Relaxed crystal structures

ThCuPO (P4/nmm), relaxed in r2SCAN+rVV10:
{"group": "P4/nmm", "origin": 2, "cell": {"a": 3.883, "c": 8.262}, "sites": [["Th", "2c", 0.25, 0.25, 0.3329], ["Cu", "2a", 0.75, 0.25, 0], ["P", "2c", 0.25, 0.25, 0.8318], ["O", "2b", 0.75, 0.25, 0.5]]}

Ba2YCu3O7 (Pmmm), relaxed in r2SCAN+rVV10:
{"group": "Pmmm", "cell": {"a": 3.809, "b": 3.859, "c": 11.55}, "sites": [["Ba", "2q", 0, 0, 0.3179], ["Y", "1a", 0, 0, 0], ["Cu", "1h", 0.5, 0.5, 0.5], ["Cu", "2t", 0.5, 0.5, 0.1461], ["O", "1d", 0.5, 0, 0.5], ["O", "2r", 0, 0.5, 0.1227], ["O", "2s", 0.5, 0, 0.1229], ["O", "2t", 0.5, 0.5, 0.3401]]}
